Relaxed structures from a DFT study of atomic N adsorbed on Ru(0001) precovered with 9.8 NH per nm²

They can include metastable forms and reference structures, such as a clean host or a free molecule. Learned potentials proposed many of the starting structures, and made any amorphous part.

A slab (H10N11Ru64), relaxed in rev-vdW-DF2 with the first 32 atoms held:
85
Lattice="10.8425 0 0 -5.4212 9.3898 0 0 0 22.5" pbc="T T F"
Ru 0 1.565 6
Ru 2.711 1.565 6
Ru 5.421 1.565 6
Ru 8.132 1.565 6
Ru -1.355 3.912 6
Ru 1.355 3.912 6
Ru 4.066 3.912 6
Ru 6.777 3.912 6
Ru -2.711 6.26 6
Ru 0 6.26 6
Ru 2.711 6.26 6
Ru 5.421 6.26 6
Ru -4.066 8.607 6
Ru -1.355 8.607 6
Ru 1.355 8.607 6
Ru 4.066 8.607 6
Ru 1.355 0.783 8.138
Ru 4.066 0.783 8.138
Ru 6.777 0.783 8.138
Ru 9.487 0.783 8.138
Ru 0 3.13 8.138
Ru 2.711 3.13 8.138
Ru 5.421 3.13 8.138
Ru 8.132 3.13 8.138
Ru -1.355 5.477 8.138
Ru 1.355 5.477 8.138
Ru 4.066 5.477 8.138
Ru 6.777 5.477 8.138
Ru -2.711 7.825 8.138
Ru 0 7.825 8.138
Ru 2.711 7.825 8.138
Ru 5.421 7.825 8.138
Ru 2.683 1.564 10.232
Ru 8.151 1.566 10.23
Ru 4.05 3.907 10.233
Ru 6.789 3.917 10.234
Ru -0.002 6.237 10.249
Ru -2.72 6.267 10.22
Ru 2.72 6.276 10.221
Ru 4.053 8.621 10.247
Ru -0.004 1.536 10.262
Ru 5.417 1.576 10.299
Ru -1.368 3.911 10.299
Ru 1.367 3.912 10.297
Ru 5.415 6.258 10.344
Ru -4.058 8.622 10.256
Ru -1.374 8.6 10.266
Ru 1.374 8.604 10.255
Ru 0.009 7.901 12.334
Ru 2.745 3.102 12.444
Ru 8.1 3.099 12.443
Ru 5.422 3.174 12.435
Ru 4.034 5.474 12.443
Ru 6.802 5.476 12.443
Ru -2.695 7.796 12.432
Ru 2.715 7.802 12.421
Ru 4.138 0.723 12.476
Ru 6.706 0.725 12.466
Ru 1.381 0.783 12.53
Ru 9.456 0.763 12.504
Ru 0.001 3.214 12.469
Ru -1.285 5.458 12.459
Ru 1.292 5.465 12.467
Ru 5.405 7.815 12.456
N 8.049 1.535 13.679
N -0.012 1.639 13.677
N 2.8 1.553 13.69
N 4.066 3.925 13.68
N 6.778 3.92 13.683
N -2.635 6.251 13.669
N 2.655 6.264 13.674
N -4.037 8.541 13.683
N 4.038 8.528 13.67
N 0.001 4.716 13.799
N 0.007 9.291 13.787
H 8.073 1.498 14.706
H -0.031 1.591 14.704
H 2.792 1.56 14.719
H 4.071 3.923 14.708
H 6.764 3.905 14.71
H -2.666 6.246 14.695
H 2.728 6.303 14.697
H -4.071 8.539 14.711
H -0.002 4.741 14.825
H 0.022 9.317 14.812

A slab (H10N11Ru64), relaxed in rev-vdW-DF2 with the first 32 atoms held:
85
Lattice="10.8425 0 0 -5.4212 9.3898 0 0 0 22.5" pbc="T T F"
Ru 0 1.565 6
Ru 2.711 1.565 6
Ru 5.421 1.565 6
Ru 8.132 1.565 6
Ru -1.355 3.912 6
Ru 1.355 3.912 6
Ru 4.066 3.912 6
Ru 6.777 3.912 6
Ru -2.711 6.26 6
Ru 0 6.26 6
Ru 2.711 6.26 6
Ru 5.421 6.26 6
Ru -4.066 8.607 6
Ru -1.355 8.607 6
Ru 1.355 8.607 6
Ru 4.066 8.607 6
Ru 1.355 0.783 8.138
Ru 4.066 0.783 8.138
Ru 6.777 0.783 8.138
Ru 9.487 0.783 8.138
Ru 0 3.13 8.138
Ru 2.711 3.13 8.138
Ru 5.421 3.13 8.138
Ru 8.132 3.13 8.138
Ru -1.355 5.477 8.138
Ru 1.355 5.477 8.138
Ru 4.066 5.477 8.138
Ru 6.777 5.477 8.138
Ru -2.711 7.825 8.138
Ru 0 7.825 8.138
Ru 2.711 7.825 8.138
Ru 5.421 7.825 8.138
Ru 2.708 1.549 10.248
Ru -0.008 1.567 10.234
Ru 5.434 1.57 10.222
Ru -0.022 6.27 10.23
Ru 5.453 6.26 10.241
Ru 8.131 1.563 10.288
Ru -1.349 3.932 10.279
Ru 1.335 3.91 10.267
Ru 4.081 3.9 10.261
Ru 6.77 3.928 10.283
Ru -2.719 6.226 10.257
Ru 2.716 6.254 10.273
Ru -4.083 8.618 10.277
Ru -1.354 8.612 10.258
Ru 1.346 8.626 10.254
Ru 4.069 8.618 10.254
Ru 2.7 3.212 12.341
Ru 0.064 7.798 12.336
Ru 4.008 0.744 12.434
Ru 6.716 0.722 12.445
Ru 2.679 7.848 12.374
Ru 5.377 7.793 12.427
Ru -2.716 7.904 12.441
Ru 9.513 0.747 12.493
Ru 1.427 0.769 12.451
Ru 0.034 3.11 12.452
Ru 5.383 3.1 12.453
Ru 4.003 5.407 12.457
Ru 1.431 5.461 12.472
Ru 6.752 5.49 12.545
Ru 8.134 3.133 12.565
Ru -1.299 5.509 12.559
N 3.977 8.502 13.607
N 0.109 1.541 13.684
N 5.331 1.5 13.672
N 8.084 1.459 13.669
N -1.26 3.906 13.725
N 6.688 3.894 13.717
N 5.315 6.257 13.681
N -2.702 6.371 13.69
N 0.152 6.372 13.707
N 2.719 0.006 13.772
N 2.709 4.618 13.784
H 8.102 1.392 14.695
H 0.082 1.496 14.71
H 5.344 1.497 14.698
H 6.682 3.905 14.747
H 0.166 6.341 14.734
H 5.28 6.298 14.708
H -2.716 6.4 14.719
H 2.726 0.011 14.798
H -1.238 3.892 14.756
H 2.721 4.669 14.808

A slab (H10N11Ru64), relaxed in rev-vdW-DF2 with the first 32 atoms held:
85
Lattice="10.8425 0 0 -5.4212 9.3898 0 0 0 22.5" pbc="T T F"
Ru 0 1.565 6
Ru 2.711 1.565 6
Ru 5.421 1.565 6
Ru 8.132 1.565 6
Ru -1.355 3.912 6
Ru 1.355 3.912 6
Ru 4.066 3.912 6
Ru 6.777 3.912 6
Ru -2.711 6.26 6
Ru 0 6.26 6
Ru 2.711 6.26 6
Ru 5.421 6.26 6
Ru -4.066 8.607 6
Ru -1.355 8.607 6
Ru 1.355 8.607 6
Ru 4.066 8.607 6
Ru 1.355 0.783 8.138
Ru 4.066 0.783 8.138
Ru 6.777 0.783 8.138
Ru 9.487 0.783 8.138
Ru 0 3.13 8.138
Ru 2.711 3.13 8.138
Ru 5.421 3.13 8.138
Ru 8.132 3.13 8.138
Ru -1.355 5.477 8.138
Ru 1.355 5.477 8.138
Ru 4.066 5.477 8.138
Ru 6.777 5.477 8.138
Ru -2.711 7.825 8.138
Ru 0 7.825 8.138
Ru 2.711 7.825 8.138
Ru 5.421 7.825 8.138
Ru -0.005 1.543 10.232
Ru 2.687 1.566 10.22
Ru 8.151 1.562 10.232
Ru -2.725 6.267 10.229
Ru 2.732 6.273 10.245
Ru -1.36 8.608 10.242
Ru 4.057 8.629 10.248
Ru 5.415 1.577 10.3
Ru -1.371 3.916 10.286
Ru 1.366 3.906 10.297
Ru 4.05 3.918 10.259
Ru 6.79 3.932 10.259
Ru -0.002 6.235 10.257
Ru 5.416 6.246 10.285
Ru -4.078 8.631 10.278
Ru 1.37 8.611 10.253
Ru -2.71 7.798 12.325
Ru 0.006 7.9 12.319
Ru 1.381 0.761 12.428
Ru 8.11 3.097 12.439
Ru 2.695 7.811 12.433
Ru 5.423 7.851 12.441
Ru 4.115 0.7 12.454
Ru 6.697 0.731 12.458
Ru 9.48 0.76 12.486
Ru 2.739 3.079 12.451
Ru 5.426 3.145 12.466
Ru 0 3.198 12.462
Ru -1.293 5.469 12.478
Ru 1.279 5.454 12.47
Ru 4.019 5.462 12.565
Ru 6.841 5.491 12.558
N 0.041 1.583 13.646
N 2.751 1.462 13.671
N 8.066 1.518 13.659
N 4.039 3.84 13.722
N 6.816 3.864 13.713
N 2.575 6.291 13.704
N 5.443 6.317 13.694
N -2.582 6.383 13.709
N 4.055 8.571 13.654
N -0.01 4.691 13.798
N -0.008 9.289 13.777
H 0.04 1.518 14.672
H 2.753 1.478 14.698
H 8.094 1.479 14.685
H 6.824 3.844 14.741
H 2.612 6.326 14.731
H -2.6 6.352 14.735
H 5.415 6.385 14.719
H 4.047 3.83 14.75
H 0 4.71 14.823
H -0.01 9.309 14.802
